Relaxed structures from a DFT study of the etch step CH3Cl(g) → CH3 (on 1 O) + Cl (on 2 Hf) (CH3Cl breaking its C-Cl bond) on bare monoclinic HfO2(001)

They can include metastable forms and reference structures, such as a clean host or a free molecule. Learned potentials proposed many of the starting structures, and made any amorphous part.

A slab (CClH3Hf32O64), relaxed in r2SCAN+rVV10 with the first 24 atoms held:
101
Lattice="10.179 0 0 0 10.3684 0 0 0 25" pbc="T T F"
O 4.043 3.686 6
O 9.132 3.686 6
O 4.043 8.87 6
O 9.132 8.87 6
O 1.29 1.035 6.263
O 6.38 1.035 6.263
O 1.29 6.219 6.263
O 6.38 6.219 6.263
Hf 2.806 4.949 6.895
Hf 7.896 4.949 6.895
Hf 2.806 10.133 6.895
Hf 7.896 10.133 6.895
Hf 0.106 2.399 7.099
Hf 5.196 2.399 7.099
Hf 0.106 7.583 7.099
Hf 5.196 7.583 7.099
O 1.55 3.67 7.667
O 6.64 3.67 7.667
O 1.55 8.854 7.667
O 6.64 8.854 7.667
O 3.633 1.3 7.998
O 8.723 1.3 7.998
O 3.633 6.484 7.998
O 8.723 6.484 7.998
O 3.925 3.965 8.593
O 9.013 3.968 8.594
O 3.922 9.152 8.599
O 9.016 9.15 8.591
O 0.875 1.599 8.986
O 5.962 1.602 8.987
O 0.874 6.784 8.984
O 5.964 6.784 8.986
Hf 2.462 2.817 9.474
Hf 7.55 2.819 9.472
Hf 2.458 8.001 9.474
Hf 7.553 8 9.47
Hf 4.744 0.241 9.819
Hf 9.834 0.237 9.816
Hf 4.745 5.421 9.815
Hf 9.831 5.426 9.817
O 1.225 4.179 10.29
O 6.317 4.177 10.295
O 1.224 9.358 10.299
O 6.322 9.369 10.285
O 3.193 1.32 10.729
O 8.287 1.325 10.725
O 3.199 6.506 10.721
O 8.286 6.508 10.724
O 3.583 3.856 11.208
O 8.67 3.866 11.208
O 3.583 9.05 11.22
O 8.684 9.052 11.203
O 0.463 1.012 11.649
O 0.47 6.205 11.643
O 5.551 6.19 11.647
O 5.55 1.008 11.653
Hf 2.043 4.953 12.112
Hf 7.129 4.951 12.121
Hf 2.043 10.141 12.125
Hf 7.133 10.135 12.111
Hf 4.312 2.364 12.479
Hf 9.404 2.376 12.461
Hf 4.323 7.557 12.464
Hf 9.428 7.573 12.467
O 0.797 3.611 12.945
O 5.926 8.756 12.922
O 5.895 3.596 12.954
O 0.842 8.778 12.975
O 7.928 1.238 13.344
O 2.859 6.41 13.338
O 7.952 6.424 13.338
O 2.851 1.212 13.356
O 3.138 3.889 13.908
O 8.227 3.904 13.929
O 8.258 9.086 13.901
O 3.167 9.075 13.975
O 0.122 1.537 14.274
O 5.211 1.528 14.3
O 0.149 6.731 14.286
O 5.226 6.718 14.277
Hf 1.562 2.82 14.827
Hf 6.662 2.799 14.835
Hf 6.71 7.967 14.795
Hf 1.589 8.004 14.876
Hf 9.034 0.261 15.035
Hf 3.972 5.411 15.012
Hf 9.068 5.435 15.032
Hf 3.96 0.238 15.101
O 5.593 9.366 15.638
O 0.38 4.174 15.687
O 5.48 4.163 15.68
O 0.347 9.352 15.673
O 7.815 1.532 15.948
O 2.73 1.599 15.921
O 2.714 6.622 15.94
O 7.833 6.689 15.943
Cl 2.992 9.469 17.424
H 5.097 8.47 17.724
H 3.736 7.293 17.879
C 4.122 8.269 18.155
H 4.093 8.448 19.225

A slab (CClH3Hf32O64), relaxed in r2SCAN+rVV10 with the first 24 atoms held:
101
Lattice="10.179 0 0 0 10.3684 0 0 0 25" pbc="T T F"
O 4.043 3.686 6
O 9.132 3.686 6
O 4.043 8.87 6
O 9.132 8.87 6
O 1.29 1.035 6.263
O 6.38 1.035 6.263
O 1.29 6.219 6.263
O 6.38 6.219 6.263
Hf 2.806 4.949 6.895
Hf 7.896 4.949 6.895
Hf 2.806 10.133 6.895
Hf 7.896 10.133 6.895
Hf 0.106 2.399 7.099
Hf 5.196 2.399 7.099
Hf 0.106 7.583 7.099
Hf 5.196 7.583 7.099
O 1.55 3.67 7.667
O 6.64 3.67 7.667
O 1.55 8.854 7.667
O 6.64 8.854 7.667
O 3.633 1.3 7.998
O 8.723 1.3 7.998
O 3.633 6.484 7.998
O 8.723 6.484 7.998
O 3.925 3.964 8.593
O 9.014 3.967 8.593
O 3.922 9.152 8.599
O 9.017 9.15 8.592
O 0.875 1.598 8.986
O 5.962 1.602 8.988
O 0.874 6.784 8.982
O 5.964 6.784 8.986
Hf 2.462 2.816 9.474
Hf 7.552 2.816 9.47
Hf 2.459 8 9.474
Hf 7.554 7.999 9.47
Hf 4.743 0.241 9.82
Hf 9.836 0.236 9.818
Hf 4.746 5.419 9.814
Hf 9.832 5.426 9.816
O 1.228 4.18 10.289
O 6.319 4.175 10.293
O 1.225 9.357 10.301
O 6.323 9.369 10.283
O 3.193 1.319 10.732
O 8.289 1.324 10.725
O 3.199 6.504 10.72
O 8.286 6.506 10.723
O 3.585 3.855 11.208
O 8.673 3.865 11.207
O 3.584 9.048 11.22
O 8.684 9.05 11.204
O 0.466 1.013 11.649
O 0.472 6.208 11.64
O 5.55 6.184 11.647
O 5.55 1.005 11.655
Hf 7.129 4.947 12.119
Hf 2.047 4.958 12.11
Hf 2.043 10.138 12.128
Hf 7.131 10.131 12.11
Hf 4.313 2.364 12.481
Hf 9.406 2.376 12.461
Hf 4.326 7.555 12.463
Hf 9.426 7.57 12.468
O 0.8 3.614 12.942
O 5.932 8.747 12.92
O 5.901 3.588 12.954
O 0.834 8.782 12.977
O 7.936 1.228 13.343
O 2.855 6.419 13.337
O 7.956 6.412 13.336
O 2.849 1.214 13.362
O 3.144 3.897 13.906
O 8.233 3.892 13.928
O 8.259 9.074 13.909
O 3.166 9.077 13.971
O 0.131 1.535 14.274
O 5.211 1.527 14.301
O 0.149 6.726 14.283
O 5.228 6.711 14.275
Hf 1.562 2.832 14.821
Hf 6.67 2.789 14.834
Hf 6.699 7.969 14.807
Hf 1.603 7.984 14.867
Hf 9.045 0.251 15.025
Hf 3.981 5.408 15.024
Hf 9.063 5.434 15.029
Hf 3.948 0.246 15.102
O 5.573 9.366 15.619
O 0.378 4.172 15.688
O 5.494 4.152 15.68
O 0.37 9.344 15.691
O 7.832 1.513 15.945
O 2.737 1.629 15.934
O 2.71 6.61 15.931
O 7.835 6.686 15.94
Cl 3.227 9.356 17.419
H 1.012 10.04 17.768
H 2.195 0.973 18.148
C 1.94 10.294 18.27
H 1.971 9.962 19.303

A slab (CClH3Hf32O64), relaxed in r2SCAN+rVV10 with the first 24 atoms held:
101
Lattice="10.179 0 0 0 10.3684 0 0 0 25" pbc="T T F"
O 4.043 3.686 6
O 9.132 3.686 6
O 4.043 8.87 6
O 9.132 8.87 6
O 1.29 1.035 6.263
O 6.38 1.035 6.263
O 1.29 6.219 6.263
O 6.38 6.219 6.263
Hf 2.806 4.949 6.895
Hf 7.896 4.949 6.895
Hf 2.806 10.133 6.895
Hf 7.896 10.133 6.895
Hf 0.106 2.399 7.099
Hf 5.196 2.399 7.099
Hf 0.106 7.583 7.099
Hf 5.196 7.583 7.099
O 1.55 3.67 7.667
O 6.64 3.67 7.667
O 1.55 8.854 7.667
O 6.64 8.854 7.667
O 3.633 1.3 7.998
O 8.723 1.3 7.998
O 3.633 6.484 7.998
O 8.723 6.484 7.998
O 3.923 3.967 8.595
O 9.012 3.965 8.595
O 9.011 9.15 8.601
O 3.928 9.15 8.592
O 0.873 1.601 8.986
O 5.964 1.601 8.985
O 0.876 6.783 8.984
O 5.964 6.786 8.983
Hf 2.46 2.818 9.472
Hf 7.547 2.82 9.475
Hf 2.464 8.001 9.469
Hf 7.544 8.006 9.479
Hf 4.747 0.238 9.818
Hf 9.833 0.241 9.817
Hf 4.742 5.427 9.816
Hf 9.831 5.424 9.813
O 1.221 4.173 10.297
O 6.315 4.182 10.293
O 1.232 9.368 10.283
O 6.321 9.369 10.299
O 3.198 1.327 10.725
O 8.287 1.325 10.726
O 3.199 6.511 10.724
O 8.289 6.511 10.726
O 3.576 3.869 11.212
O 8.669 3.863 11.216
O 3.594 9.055 11.203
O 8.675 9.056 11.231
O 5.555 1.018 11.645
O 0.461 6.19 11.639
O 5.563 6.209 11.636
O 0.46 1.005 11.651
Hf 2.03 4.946 12.122
Hf 7.129 4.959 12.121
Hf 2.041 10.13 12.112
Hf 7.14 10.157 12.135
Hf 4.308 2.372 12.46
Hf 9.402 2.366 12.469
Hf 4.335 7.568 12.461
Hf 9.416 7.555 12.464
O 5.881 3.614 12.942
O 0.848 8.74 12.92
O 0.813 3.583 12.963
O 5.931 8.781 12.957
O 2.839 1.223 13.345
O 2.865 6.409 13.335
O 7.937 6.431 13.348
O 7.935 1.249 13.35
O 3.139 3.885 13.943
O 8.226 3.911 13.93
O 3.18 9.065 13.911
O 8.26 9.109 14.002
O 0.128 1.513 14.289
O 5.209 1.531 14.26
O 0.15 6.677 14.254
O 5.24 6.716 14.266
Hf 1.575 2.79 14.844
Hf 6.657 2.805 14.818
Hf 1.629 7.927 14.791
Hf 6.687 7.989 14.84
Hf 3.974 0.236 15.029
Hf 3.994 5.417 15.029
Hf 9.058 5.429 15.043
Hf 9.093 0.254 15.145
O 0.475 9.28 15.631
O 0.389 4.15 15.682
O 5.483 4.164 15.689
O 5.476 9.342 15.679
O 7.739 1.53 15.919
O 2.759 6.661 15.944
O 7.834 6.698 15.948
O 2.734 1.491 15.952
Cl 9.753 0.927 17.72
H 1.887 0.533 17.862
H 0.925 9.406 18.122
C 1.031 0.089 18.363
H 1.036 0.269 19.434
